Relaxed structures from a DFT study of a Si dangling bond (backed by three Si) near the interface of Al2O3 on Si(001)

They can include metastable forms and reference structures, such as a clean host or a free molecule. Learned potentials proposed many of the starting structures, and made any amorphous part.

A reaction's end (Al54FH3O93Si104), relaxed in r2SCAN:
255
Lattice="10.8885 0 0 0 10.8885 0 0.0498 0.3116 31.9149" pbc="T T T"
O 1.447 4.238 0.037
O 4.03 7.096 0.108
Si 8.365 2.579 0.543
Si 0.235 5.292 0.523
Si 5.095 5.917 0.529
Si 5.981 10.447 0.498
Si 7.703 8.77 0.64
Si 10.693 0.44 0.672
Si 2.559 3.183 0.692
Si 3.036 8.256 0.714
Si 6.857 1.344 1.838
Si 1.379 6.959 1.804
Si 6.803 6.963 1.834
Si 9.561 4.163 1.871
Si 9.494 9.685 1.862
Si 1.425 1.547 1.954
Si 4.098 4.338 1.98
Si 4.299 9.684 2.001
Si 2.831 0.156 3.236
Si 5.509 2.842 3.152
Si 8.203 5.585 3.162
Si 0.03 8.31 3.168
Si 8.197 0.126 3.331
Si 10.891 2.853 3.318
Si 2.703 5.658 3.308
Si 5.543 8.274 3.363
Si 6.853 4.215 4.544
Si 1.411 9.671 4.55
Si 4.151 1.538 4.598
Si 1.378 4.245 4.641
Si 9.554 6.955 4.56
Si 9.561 1.491 4.671
Si 4.106 6.957 4.665
Si 6.878 9.641 4.705
Si 5.489 5.561 5.947
Si 0.066 0.122 5.961
Si 5.486 0.157 5.987
Si 2.766 2.875 5.966
Si 8.191 2.883 5.973
Si 0.017 5.611 5.971
Si 2.748 8.335 5.976
Si 8.243 8.281 6.012
Si 1.408 1.497 7.329
Si 4.13 4.226 7.323
Si 9.556 4.24 7.336
Si 6.844 6.92 7.335
Si 1.397 6.964 7.337
Si 4.109 9.682 7.341
Si 9.604 9.665 7.341
Si 6.847 1.517 7.352
Si 2.752 0.139 8.708
Si 8.233 0.143 8.689
Si 0.031 2.859 8.685
Si 5.476 2.882 8.696
Si 2.775 5.59 8.68
Si 8.205 5.585 8.712
Si 0.055 8.322 8.71
Si 5.481 8.304 8.685
Si 4.119 1.508 10.035
Si 1.401 4.228 10.029
Si 9.565 6.977 10.05
Si 6.864 9.664 10.038
Si 9.569 1.502 10.087
Si 6.846 4.224 10.069
Si 4.133 6.937 10.067
Si 1.394 9.672 10.094
Si 5.519 0.174 11.365
Si 2.742 2.846 11.385
Si 8.175 2.852 11.442
Si 0.042 5.61 11.371
Si 5.533 5.607 11.442
Si 2.759 8.289 11.423
Si 8.209 8.316 11.438
Si 0.027 0.135 11.475
Si 4.158 4.173 12.695
Si 9.538 4.287 12.711
Si 4.181 9.683 12.675
Si 1.401 1.516 12.809
Si 6.828 1.477 12.84
Si 1.378 6.928 12.785
Si 6.901 6.961 12.856
Si 9.518 9.676 12.854
Si 2.818 5.514 14.012
Si 10.84 2.937 14.061
Si 5.526 8.418 14.106
Si 2.851 10.986 14.064
Si 5.445 2.856 14.17
Si 8.269 5.566 14.233
Si 10.873 8.27 14.172
Si 8.147 0.141 14.282
Si 4.144 6.969 15.263
Si 1.439 4.187 15.37
Si 1.431 9.671 15.373
Si 9.494 1.654 15.527
Si 6.821 4.19 15.541
Si 4.095 1.466 15.564
Si 9.592 6.937 15.692
Si 6.761 9.676 15.726
Si 0.454 0.601 16.423
Si 2.155 2.279 16.578
Si 2.668 8.135 16.621
Si 5.679 5.898 16.65
Si 0.515 5.801 16.764
Si 7.948 2.725 17.049
Si 7.966 8.092 17.037
Si 5.585 0.426 17.102
O 1.57 7.013 17.169
O 6.844 6.895 17.3
O 6.959 1.379 17.516
H 4.878 5.357 17.766
O 3.596 8.719 17.795
H 0.14 0.311 17.85
O 2.2 2.353 18.24
O 0.428 5.032 18.209
O 8.513 8.747 18.405
O 8.281 3.35 18.477
O 5.186 0.372 18.74
Al 1.615 0.852 19.29
Al 1.068 3.627 19.252
O 1.509 10.027 19.278
Al 7.021 0.886 19.415
Al 3.741 8.269 19.455
O 8.783 0.611 19.605
O 2.511 4.672 19.585
O 5.444 7.624 19.591
O 0.344 2.052 19.681
O 5.433 4.7 19.824
Al 1.172 6.049 19.751
O 7.931 5.62 19.86
Al 8.649 9.637 19.939
Al 6.268 6.164 20.025
O 2.259 7.474 20.003
Al 7.629 3.782 20.149
O 10.701 7.208 20.092
O 6.583 2.296 20.32
O 6.909 10.164 20.323
Al 4.437 0.202 20.429
Al 0.867 8.782 20.356
O 2.893 1.048 20.516
Al 9.832 1.604 20.63
Al 3.916 4.429 20.57
O 0.293 4.68 20.58
Al 9.131 6.636 20.706
O 4.288 9.394 20.712
O 10.18 9.631 20.804
Al 6.033 8.705 20.981
O 8.091 8.112 21.092
O 9.074 3.137 21.162
O 4.142 3.037 21.626
O 6.113 6.631 21.778
O 5.232 0.731 21.932
O 10.62 0.934 22.044
O 3.417 5.499 21.997
Al 2.82 1.911 22.063
Al 5.856 2.501 22.069
O 6.935 4.062 22.055
Al 10.447 4.439 22.148
O 1.389 9.213 22.111
O 9.093 5.694 22.234
O 1.532 3.119 22.377
Al 10.652 10.037 22.517
Al 4.661 6.469 22.748
O 6.229 9.139 22.746
O 7.375 1.672 22.909
Al 8.217 8.448 22.896
Al 6.679 10.933 22.915
Al 8.334 3.122 22.974
Al 2.184 4.649 22.974
O 0.729 5.609 23.059
Al 7.233 5.579 23.101
O 10.007 8.306 23.18
O 2.184 0.896 23.336
O 3.992 7.965 23.265
O 8.365 10.222 23.255
O 10.078 3.172 23.447
Al 2.438 8.772 23.411
Al 0.435 1.809 23.513
O 5.3 2.733 23.967
O 5.497 5.572 23.981
Al 10.914 6.994 23.952
O 7.665 7.151 23.964
O 10.764 10.821 24.245
O 7.96 4.351 24.31
Al 4.992 9.18 24.281
O 3.002 4.134 24.426
O 5.748 10.83 24.508
O 1.476 7.845 24.577
Al 4.763 4.209 24.708
O 3.216 9.764 24.721
Al 9.148 10.49 24.843
Al 2.159 0.447 25.089
Al 5.086 1.426 25.091
O 1.049 2.061 25.297
O 10.258 6.163 25.361
Al 8.877 5.066 25.596
O 5.719 8.289 25.648
O 3.458 1.579 25.701
Al 7.41 7.683 25.655
O 8.564 9.054 25.706
Al 2.323 3.166 25.852
O 8.578 0.624 26.186
Al 2.012 8.442 26.201
O 7.724 6.097 26.449
O 1.448 10.225 26.435
O 4.502 4.348 26.485
O 5.888 2.023 26.563
O 1.854 4.916 26.552
O 9.88 4.227 26.813
O 3.481 7.44 26.758
Al 0.284 5.753 26.921
Al 3.397 5.706 27.06
Al 7.368 1.376 27.174
O 0.812 7.526 27.186
Al 5.195 8.112 27.418
Al 8.24 9.752 27.375
O 2.744 2.894 27.733
Al 4.736 2.867 27.676
O 7.26 8.289 27.675
Al 0.419 10.864 27.74
Al 9.682 2.98 27.992
O 9.95 9.725 27.965
O 7.971 2.653 28.176
Al 7.625 6.594 28.178
O 7.062 10.892 28.212
O 10.627 1.523 28.332
O 5.664 6.547 28.268
O 4.689 9.43 28.377
O 9.455 6.876 28.511
Al 10.652 8.132 28.49
O 0.526 5.226 28.686
O 4.441 1.355 28.774
O 3.325 5.281 28.843
Al 2.712 1.543 28.947
Al 1.916 4.195 28.867
O 1.807 10.942 28.931
O 5.61 3.779 28.954
Al 5.465 10.754 29.116
O 7.967 5.23 29.302
Al 5.009 5.402 29.414
Al 7.292 3.64 29.528
Al 9.82 5.411 29.617
O 9.91 3.514 29.684
O 1.655 2.694 29.893
O 0.589 8.571 29.889
Al 10.859 2.076 30.174
Al 1.411 9.942 30.372
O 5.709 10.917 30.838
O 0.397 0.43 31.026
O 5.52 5.549 31.037
F 8.138 8.698 31.024
O 7.533 3.158 31.152
O 10.294 6.016 31.168
H 3.429 2.87 31.531
O 2.627 9.628 31.507
O 9.783 1.984 31.882

A reaction's end (Al54FH4O93Si104, net moment 1 μB), relaxed in HSE06:
256
Lattice="10.8885 0 0 0 10.8885 0 0.0498 0.3116 31.9149" pbc="T T T"
O 1.396 4.193 0.106
O 4.01 7.033 0.155
Si 5.973 10.408 0.51
Si 8.352 2.561 0.56
Si 0.201 5.269 0.559
Si 5.094 5.874 0.557
Si 10.678 0.455 0.708
Si 3 8.19 0.719
Si 2.515 3.152 0.756
Si 7.667 8.752 0.783
Si 6.844 1.315 1.848
Si 1.351 6.926 1.846
Si 9.523 4.15 1.902
Si 6.758 6.93 1.898
Si 9.478 9.687 1.907
Si 1.384 1.539 2.033
Si 4.083 4.308 2.008
Si 4.254 9.659 1.984
Si 5.497 2.812 3.171
Si 8.172 5.566 3.205
Si 0.009 8.3 3.199
Si 2.809 0.128 3.261
Si 2.689 5.635 3.339
Si 8.186 0.128 3.362
Si 10.851 2.856 3.367
Si 5.485 8.258 3.382
Si 4.134 1.514 4.616
Si 6.824 4.193 4.576
Si 9.532 6.943 4.585
Si 1.388 9.654 4.581
Si 9.526 1.494 4.718
Si 1.358 4.236 4.673
Si 4.067 6.949 4.704
Si 6.849 9.627 4.704
Si 0.043 0.116 5.983
Si 5.47 0.14 6.004
Si 2.749 2.857 5.982
Si 8.162 2.879 6.016
Si 5.464 5.55 5.967
Si 10.887 5.605 5.998
Si 2.714 8.322 6.014
Si 8.213 8.273 6.022
Si 1.392 1.484 7.348
Si 4.109 4.212 7.34
Si 6.823 1.502 7.377
Si 9.537 4.235 7.362
Si 6.824 6.909 7.35
Si 1.37 6.954 7.37
Si 4.093 9.67 7.36
Si 9.58 9.655 7.354
Si 2.737 0.129 8.724
Si 8.217 0.132 8.706
Si 0.016 2.85 8.699
Si 5.455 2.872 8.714
Si 2.758 5.578 8.697
Si 8.188 5.581 8.73
Si 0.029 8.317 8.73
Si 5.465 8.293 8.699
Si 1.387 4.216 10.043
Si 4.102 1.498 10.052
Si 9.557 1.492 10.099
Si 6.831 4.216 10.079
Si 4.12 6.927 10.078
Si 9.547 6.971 10.068
Si 1.379 9.664 10.106
Si 6.851 9.652 10.051
Si 5.51 0.166 11.373
Si 2.729 2.836 11.399
Si 8.164 2.845 11.447
Si 0.032 5.603 11.378
Si 2.748 8.281 11.43
Si 0.018 0.129 11.487
Si 5.522 5.6 11.452
Si 8.195 8.309 11.452
Si 4.149 4.165 12.701
Si 9.529 4.279 12.713
Si 4.173 9.674 12.679
Si 1.393 1.507 12.824
Si 6.82 1.471 12.843
Si 1.37 6.92 12.79
Si 6.891 6.953 12.865
Si 9.51 9.669 12.86
Si 2.812 5.509 14.015
Si 10.831 2.932 14.064
Si 5.517 8.41 14.11
Si 2.851 10.98 14.068
Si 5.441 2.853 14.17
Si 8.268 5.561 14.233
Si 10.869 8.264 14.173
Si 8.143 11.025 14.279
Si 4.144 6.956 15.269
Si 1.43 4.182 15.367
Si 1.434 9.659 15.369
Si 9.492 1.645 15.524
Si 6.825 4.184 15.537
Si 4.098 1.462 15.562
Si 9.591 6.93 15.692
Si 6.762 9.672 15.718
Si 0.462 0.597 16.405
Si 2.153 2.275 16.565
Si 5.69 5.893 16.649
Si 2.667 8.122 16.622
Si 0.512 5.794 16.767
Si 7.952 2.718 17.044
Si 7.969 8.093 17.03
Si 5.599 0.425 17.093
O 1.563 7.007 17.16
O 6.848 6.901 17.287
O 6.97 1.372 17.509
H 0.155 0.31 17.835
H 4.912 5.343 17.774
O 3.587 8.699 17.802
O 2.184 2.347 18.227
O 0.437 5.031 18.216
O 8.512 8.749 18.397
O 8.284 3.338 18.472
O 5.205 0.367 18.73
Al 1.614 0.846 19.286
Al 1.075 3.619 19.251
O 1.492 10.026 19.292
Al 7.031 0.881 19.409
Al 3.734 8.258 19.46
O 8.788 0.598 19.609
O 2.512 4.662 19.597
O 5.433 7.603 19.618
O 0.35 2.047 19.685
O 5.422 4.692 19.834
Al 1.169 6.038 19.755
O 7.927 5.603 19.863
Al 8.65 9.625 19.936
Al 6.266 6.145 20.046
O 2.251 7.467 20.008
Al 7.642 3.767 20.145
O 10.697 7.192 20.098
O 6.59 2.289 20.316
O 6.914 10.159 20.323
Al 4.45 0.203 20.41
Al 0.86 8.771 20.361
O 2.906 1.047 20.498
Al 9.839 1.592 20.629
Al 3.912 4.417 20.583
O 0.302 4.665 20.589
Al 9.127 6.622 20.705
O 4.293 9.398 20.695
O 10.171 9.609 20.813
Al 6.031 8.707 20.972
O 8.085 8.096 21.087
O 9.078 3.123 21.159
O 4.145 3.023 21.631
O 6.124 6.6 21.794
O 5.238 0.725 21.918
O 10.63 0.916 22.035
O 3.421 5.482 22.015
Al 2.827 1.89 22.056
Al 5.864 2.493 22.063
O 6.945 4.046 22.057
O 1.379 9.192 22.119
Al 10.449 4.429 22.15
O 9.099 5.681 22.23
O 1.549 3.098 22.395
Al 10.643 10.024 22.521
O 6.227 9.127 22.738
Al 4.671 6.452 22.756
O 7.376 1.662 22.908
Al 8.222 8.434 22.889
Al 6.68 10.922 22.893
Al 8.34 3.11 22.966
Al 2.186 4.631 22.984
O 0.73 5.59 23.074
Al 7.241 5.564 23.098
O 10.008 8.291 23.194
O 8.368 10.211 23.223
O 2.189 0.863 23.32
O 3.998 7.953 23.254
O 10.086 3.151 23.435
Al 2.443 8.755 23.404
Al 0.441 1.785 23.506
O 5.309 2.731 23.963
O 5.505 5.559 23.991
Al 0.037 6.985 23.959
O 7.669 7.137 23.955
O 10.742 10.824 24.241
O 7.989 4.347 24.306
Al 5.002 9.167 24.27
O 3.002 4.144 24.449
O 5.749 10.82 24.488
O 1.489 7.832 24.581
Al 4.769 4.198 24.71
O 3.225 9.735 24.719
Al 9.123 10.495 24.823
Al 2.187 0.437 25.071
Al 5.111 1.42 25.08
O 1.073 2.039 25.291
O 10.287 6.167 25.386
Al 8.9 5.064 25.594
Al 7.402 7.672 25.638
O 5.718 8.28 25.645
O 3.479 1.566 25.668
O 8.51 9.067 25.667
Al 2.352 3.135 25.847
O 8.554 0.629 26.163
Al 2.058 8.449 26.184
O 7.737 6.092 26.434
O 1.494 10.231 26.423
O 4.52 4.338 26.486
O 5.892 2.022 26.559
O 1.869 4.881 26.619
O 9.893 4.224 26.82
O 3.504 7.425 26.755
Al 0.296 5.751 26.947
Al 3.432 5.695 27.066
Al 7.369 1.378 27.176
O 0.876 7.534 27.219
Al 8.223 9.761 27.342
Al 5.216 8.103 27.422
O 2.782 2.858 27.708
Al 4.755 2.858 27.686
O 7.275 8.277 27.666
Al 0.43 10.886 27.689
O 9.978 9.724 27.788
Al 9.688 2.978 28
O 7.981 2.649 28.18
Al 7.636 6.58 28.158
O 7.05 10.886 28.188
O 10.638 1.522 28.33
O 5.683 6.534 28.269
Al 10.627 8.161 28.404
O 4.709 9.41 28.387
O 9.481 6.866 28.478
O 0.54 5.234 28.702
O 4.451 1.341 28.783
Al 1.933 4.188 28.785
O 3.351 5.264 28.837
Al 2.723 1.529 28.939
O 1.798 10.927 28.924
O 5.634 3.773 28.958
Al 5.478 10.737 29.132
O 7.992 5.233 29.296
Al 5.028 5.392 29.425
Al 7.316 3.642 29.538
Al 9.842 5.409 29.623
O 9.92 3.513 29.685
O 1.67 2.707 29.846
O 0.257 8.775 29.923
Al 10.884 2.093 30.185
H 9.808 9.315 30.294
F 8.915 9.723 30.36
Al 1.37 9.978 30.378
O 5.694 10.896 30.855
O 5.524 5.54 31.049
O 0.474 0.495 31.08
O 7.544 3.17 31.161
O 10.311 6.017 31.174
O 2.569 9.445 31.423
H 3.345 2.807 31.588
O 9.779 1.984 31.895

A reaction's end (Al54FH4O93Si104, net moment 1 μB), relaxed in HSE06:
256
Lattice="10.8885 0 0 0 10.8885 0 0.0498 0.3116 31.9149" pbc="T T T"
O 1.416 4.204 0.102
H 6.119 8.657 0.083
O 3.986 7.041 0.158
Si 5.916 10.471 0.517
Si 8.365 2.571 0.551
Si 0.212 5.268 0.553
Si 5.069 5.874 0.552
Si 7.648 8.676 0.647
Si 10.675 0.436 0.68
Si 2.528 3.15 0.739
Si 3.001 8.217 0.735
Si 1.347 6.938 1.834
Si 6.859 1.346 1.859
Si 9.544 4.144 1.904
Si 6.783 6.889 1.873
Si 9.456 9.687 1.868
Si 1.398 1.522 1.996
Si 4.077 4.307 2.007
Si 4.263 9.654 2.013
Si 5.502 2.831 3.179
Si 8.195 5.554 3.211
Si 10.89 8.309 3.18
Si 2.818 0.137 3.263
Si 8.187 0.119 3.347
Si 10.875 2.838 3.349
Si 2.688 5.644 3.327
Si 5.54 8.259 3.361
Si 4.144 1.522 4.616
Si 6.839 4.194 4.583
Si 9.546 6.947 4.581
Si 1.395 9.652 4.569
Si 9.544 1.479 4.696
Si 1.368 4.232 4.661
Si 4.097 6.948 4.674
Si 6.867 9.628 4.71
Si 0.057 0.111 5.977
Si 5.479 0.141 5.999
Si 2.759 2.863 5.98
Si 8.18 2.866 6.002
Si 0.011 5.602 5.987
Si 5.478 5.555 5.964
Si 2.739 8.32 5.99
Si 8.23 8.272 6.024
Si 1.401 1.486 7.341
Si 4.121 4.216 7.336
Si 6.835 6.913 7.348
Si 6.837 1.499 7.37
Si 9.549 4.231 7.351
Si 1.392 6.951 7.352
Si 4.102 9.669 7.353
Si 9.596 9.654 7.352
Si 2.746 0.129 8.716
Si 8.228 0.131 8.702
Si 0.026 2.85 8.694
Si 5.468 2.872 8.706
Si 2.771 5.58 8.692
Si 8.199 5.577 8.721
Si 0.049 8.313 8.719
Si 5.475 8.296 8.696
Si 4.112 1.499 10.044
Si 1.397 4.218 10.037
Si 6.861 9.654 10.048
Si 9.566 1.494 10.094
Si 6.841 4.216 10.074
Si 4.13 6.929 10.075
Si 9.561 6.968 10.057
Si 1.389 9.664 10.1
Si 5.518 0.167 11.368
Si 2.738 2.837 11.393
Si 8.172 2.846 11.444
Si 0.041 5.602 11.373
Si 5.531 5.601 11.447
Si 2.757 8.283 11.427
Si 8.207 8.307 11.444
Si 0.026 0.129 11.48
Si 4.156 4.166 12.697
Si 9.537 4.28 12.709
Si 4.181 9.676 12.676
Si 1.4 1.508 12.817
Si 6.825 1.473 12.84
Si 1.377 6.921 12.786
Si 6.9 6.953 12.859
Si 9.517 9.67 12.854
Si 2.818 5.509 14.011
Si 10.837 2.931 14.059
Si 5.526 8.411 14.105
Si 2.856 10.983 14.064
Si 5.446 2.855 14.168
Si 8.274 5.562 14.229
Si 10.875 8.265 14.168
Si 8.148 11.026 14.275
Si 4.151 6.958 15.264
Si 1.434 4.182 15.363
Si 1.44 9.661 15.363
Si 9.495 1.647 15.521
Si 6.83 4.186 15.533
Si 4.099 1.467 15.56
Si 9.595 6.934 15.687
Si 6.766 9.676 15.716
Si 0.464 0.596 16.401
Si 2.152 2.277 16.565
Si 5.696 5.895 16.646
Si 2.672 8.124 16.616
Si 0.515 5.796 16.761
Si 7.952 2.719 17.043
Si 7.973 8.097 17.028
Si 5.597 0.428 17.092
O 1.566 7.009 17.147
O 6.851 6.905 17.28
O 6.969 1.374 17.506
H 0.155 0.307 17.83
H 4.919 5.343 17.771
O 3.587 8.7 17.8
O 2.175 2.35 18.226
O 0.437 5.036 18.21
O 8.515 8.751 18.394
O 8.28 3.341 18.471
O 5.198 0.373 18.726
Al 1.609 0.848 19.288
Al 1.062 3.62 19.253
O 1.486 10.028 19.292
Al 7.025 0.883 19.409
Al 3.728 8.259 19.459
O 8.782 0.601 19.608
O 2.497 4.661 19.609
O 5.426 7.603 19.622
O 0.343 2.046 19.688
O 5.408 4.697 19.833
Al 1.157 6.039 19.758
O 7.917 5.605 19.867
Al 8.644 9.626 19.935
O 2.242 7.469 20.002
Al 7.635 3.768 20.146
Al 6.256 6.146 20.056
O 10.688 7.196 20.1
O 6.58 2.291 20.314
O 6.907 10.159 20.312
Al 4.444 0.208 20.411
Al 0.853 8.774 20.361
O 2.9 1.051 20.5
Al 9.831 1.592 20.633
Al 3.902 4.42 20.588
O 0.275 4.668 20.579
Al 9.118 6.625 20.709
O 4.285 9.402 20.691
O 10.165 9.615 20.814
Al 6.023 8.715 20.971
O 8.076 8.1 21.089
O 9.067 3.122 21.16
O 4.137 3.025 21.636
O 6.116 6.601 21.802
O 5.233 0.726 21.919
O 10.614 0.918 22.044
O 3.413 5.488 22.018
Al 2.817 1.895 22.058
Al 5.856 2.492 22.066
O 6.934 4.047 22.058
Al 10.439 4.432 22.149
O 1.374 9.193 22.119
O 9.086 5.684 22.235
O 1.536 3.106 22.385
Al 10.642 10.023 22.523
O 6.216 9.132 22.737
Al 4.661 6.458 22.763
O 7.367 1.663 22.909
Al 8.206 8.435 22.894
Al 6.669 10.924 22.911
Al 8.329 3.113 22.967
Al 2.177 4.635 22.983
O 0.723 5.596 23.059
Al 7.227 5.567 23.105
O 9.995 8.293 23.189
O 2.174 0.876 23.324
O 3.987 7.957 23.265
O 8.35 10.207 23.257
O 10.075 3.158 23.434
Al 2.429 8.757 23.413
Al 0.434 1.797 23.504
O 5.295 2.726 23.97
O 5.492 5.559 23.996
Al 10.908 6.982 23.953
O 7.654 7.143 23.966
O 10.75 10.811 24.245
O 7.967 4.343 24.308
Al 4.982 9.17 24.282
O 2.991 4.138 24.445
O 5.731 10.82 24.496
O 1.472 7.828 24.579
Al 4.756 4.196 24.712
O 3.202 9.747 24.721
Al 9.136 10.471 24.841
Al 2.148 0.433 25.081
Al 5.084 1.417 25.088
O 1.052 2.047 25.287
O 10.267 6.142 25.363
Al 8.878 5.059 25.596
O 3.453 1.562 25.681
Al 7.4 7.676 25.657
O 5.711 8.292 25.657
O 8.557 9.038 25.703
Al 2.333 3.138 25.849
O 8.553 0.592 26.19
Al 2.007 8.431 26.201
O 7.729 6.093 26.448
O 1.45 10.216 26.442
O 4.508 4.339 26.487
O 5.881 2.005 26.566
O 1.857 4.885 26.605
O 9.874 4.216 26.815
O 3.479 7.435 26.77
Al 0.278 5.743 26.93
Al 3.412 5.7 27.066
Al 7.361 1.362 27.183
O 0.806 7.514 27.182
Al 5.205 8.112 27.439
Al 8.236 9.749 27.365
O 2.765 2.869 27.715
Al 4.744 2.862 27.683
O 7.259 8.28 27.671
Al 0.422 10.85 27.752
O 9.946 9.719 27.95
Al 9.68 2.972 27.998
O 7.97 2.641 28.178
Al 7.629 6.585 28.175
O 7.064 10.883 28.225
O 10.629 1.515 28.332
O 5.669 6.539 28.275
O 4.718 9.414 28.427
O 9.453 6.871 28.52
Al 10.645 8.129 28.481
O 0.516 5.223 28.69
O 4.443 1.35 28.779
Al 1.916 4.193 28.798
O 3.335 5.265 28.837
Al 2.717 1.544 28.945
O 1.81 10.946 28.943
O 5.621 3.772 28.958
Al 5.476 10.762 29.14
O 7.972 5.222 29.298
Al 5.013 5.391 29.42
Al 7.303 3.633 29.535
Al 9.822 5.404 29.625
O 9.907 3.502 29.684
O 1.659 2.71 29.862
O 0.587 8.593 29.862
Al 10.875 2.078 30.17
Al 1.41 9.944 30.381
O 5.731 11.016 30.858
O 0.412 0.443 31.043
O 5.498 5.54 31.048
F 8.302 8.725 31.084
O 7.541 3.171 31.163
O 10.292 5.985 31.185
O 2.607 9.585 31.52
H 3.373 2.825 31.57
O 9.781 1.983 31.89
